Relaxed surfaces of Zr2Si3S (Cmcm)

Miller indices refer to the conventional cell with roughly a = 3.6 Å, b = 30.8 Å, c = 3.6 Å. A slab's termination, or an adsorbate's site, needn't be the most stable one. Unless it was free, the lattice is the bulk crystal's, which may come from another functional.

A (010) slab with H added as an adsorbate (HS8Si24Zr16), relaxed in r2SCAN with the first 24 atoms held:
49
Lattice="-7.2341 0 0 -3.6171 -7.2328 0 0 0 28.5964" pbc="T T F"
S -6.33 -3.616 6.174
S -2.713 -3.616 6.174
S -6.33 0 6.174
S -2.713 0 6.174
Zr -8.138 -5.425 7.125
Zr -4.521 -5.425 7.125
Zr -4.521 -1.808 7.125
Zr -0.904 -1.808 7.125
Si -6.33 -5.425 9.279
Si -2.713 -5.425 9.279
Si -8.138 -3.616 9.276
Si -4.521 -3.616 9.276
Si -6.33 -1.808 9.279
Si -2.713 -1.808 9.279
Si -4.521 0 9.276
Si -0.904 0 9.276
Zr -6.33 -3.616 11.444
Zr -2.713 -3.616 11.444
Zr -6.33 0 11.444
Zr -2.713 0 11.444
Si -8.138 -5.425 12.283
Si -4.521 -5.425 12.283
Si -4.521 -1.808 12.283
Si -0.904 -1.808 12.283
Si -9.946 -5.427 13.813
Si -6.33 -5.427 13.813
Si -6.329 -1.806 13.813
Si -2.713 -1.806 13.813
Zr -8.138 -3.617 14.658
Zr -4.521 -3.616 14.658
Zr -4.521 0 14.669
Zr -0.904 0 14.663
Si -8.138 -5.431 16.836
Si -4.521 -5.423 16.807
Si -6.33 -3.616 16.811
Si -2.713 -3.616 16.811
Si -8.138 -1.81 16.807
Si -4.521 -1.802 16.836
Si -6.326 0 16.837
Si -2.717 0 16.837
Zr -6.275 -5.375 18.947
Zr -2.768 -5.375 18.947
Zr -6.385 -1.858 18.947
Zr -2.658 -1.858 18.947
S -8.138 -3.646 19.949
S -4.521 -3.587 19.949
S -4.521 0 19.916
S -0.904 0 19.957
H -4.521 0 21.266

A (010) slab with H added as an adsorbate (HS8Si24Zr16), relaxed in r2SCAN with the first 24 atoms held:
49
Lattice="-7.2341 0 0 -3.6171 -7.2328 0 0 0 28.5964" pbc="T T F"
S -6.33 -3.616 6.174
S -2.713 -3.616 6.174
S -6.33 0 6.174
S -2.713 0 6.174
Zr -8.138 -5.425 7.125
Zr -4.521 -5.425 7.125
Zr -4.521 -1.808 7.125
Zr -0.904 -1.808 7.125
Si -6.33 -5.425 9.279
Si -2.713 -5.425 9.279
Si -8.138 -3.616 9.276
Si -4.521 -3.616 9.276
Si -6.33 -1.808 9.279
Si -2.713 -1.808 9.279
Si -4.521 0 9.276
Si -0.904 0 9.276
Zr -6.33 -3.616 11.444
Zr -2.713 -3.616 11.444
Zr -6.33 0 11.444
Zr -2.713 0 11.444
Si -8.138 -5.425 12.283
Si -4.521 -5.425 12.283
Si -4.521 -1.808 12.283
Si -0.904 -1.808 12.283
Si -6.33 -5.43 13.81
Si -2.713 -5.424 13.813
Si -6.33 -1.803 13.81
Si -2.713 -1.809 13.813
Zr -8.129 -3.616 14.669
Zr -4.531 -3.616 14.668
Zr -4.521 0 14.681
Zr -0.904 0 14.681
Si -2.712 -3.616 16.683
Si -6.329 -7.229 16.847
Si -8.129 -5.434 16.841
Si -4.528 -5.434 16.84
Si -6.329 -3.616 16.849
Si -8.129 -1.799 16.841
Si -4.528 -1.799 16.84
Si -6.329 -0.004 16.847
H -2.71 -3.616 18.248
Zr -9.945 -5.468 19.002
Zr -6.328 -5.408 18.995
Zr -6.328 -1.825 18.995
Zr -2.711 -1.765 19.002
S -8.106 -3.616 20.006
S -4.55 -3.616 20.007
S -4.519 0 19.969
S -0.902 0 19.969

A (010) slab with H added as an adsorbate (HS8Si24Zr16), relaxed in r2SCAN with the first 24 atoms held:
49
Lattice="-7.2341 0 0 -3.6171 -7.2328 0 0 0 28.5964" pbc="T T F"
S -6.33 -3.616 6.174
S -2.713 -3.616 6.174
S -6.33 0 6.174
S -2.713 0 6.174
Zr -8.138 -5.425 7.125
Zr -4.521 -5.425 7.125
Zr -4.521 -1.808 7.125
Zr -0.904 -1.808 7.125
Si -6.33 -5.425 9.279
Si -2.713 -5.425 9.279
Si -8.138 -3.616 9.276
Si -4.521 -3.616 9.276
Si -6.33 -1.808 9.279
Si -2.713 -1.808 9.279
Si -4.521 0 9.276
Si -0.904 0 9.276
Zr -6.33 -3.616 11.444
Zr -2.713 -3.616 11.444
Zr -6.33 0 11.444
Zr -2.713 0 11.444
Si -8.138 -5.425 12.283
Si -4.521 -5.425 12.283
Si -4.521 -1.808 12.283
Si -0.904 -1.808 12.283
Si -6.33 -5.425 13.818
Si -2.713 -5.425 13.817
Si -6.33 -1.81 13.818
Si -2.713 -1.807 13.818
Zr -8.139 -7.231 14.665
Zr -4.521 -7.231 14.665
Zr -8.139 -3.618 14.665
Zr -4.521 -3.618 14.665
Si -8.133 -5.425 16.84
Si -4.527 -5.425 16.84
Si -6.33 -3.617 16.83
Si -2.713 -3.614 16.844
Si -4.521 -1.808 16.823
Si -0.904 -1.808 16.823
Si -6.33 -0.002 16.844
Si -2.713 0 16.83
Zr -6.33 -5.425 19.016
Zr -6.33 -1.804 19.002
Zr -2.713 -1.812 19.002
Zr -2.713 -5.425 19.091
S -8.095 -3.58 19.926
S -4.564 -3.58 19.926
S -4.478 -0.037 19.926
S -0.947 -0.037 19.926
H -2.713 -5.425 20.944
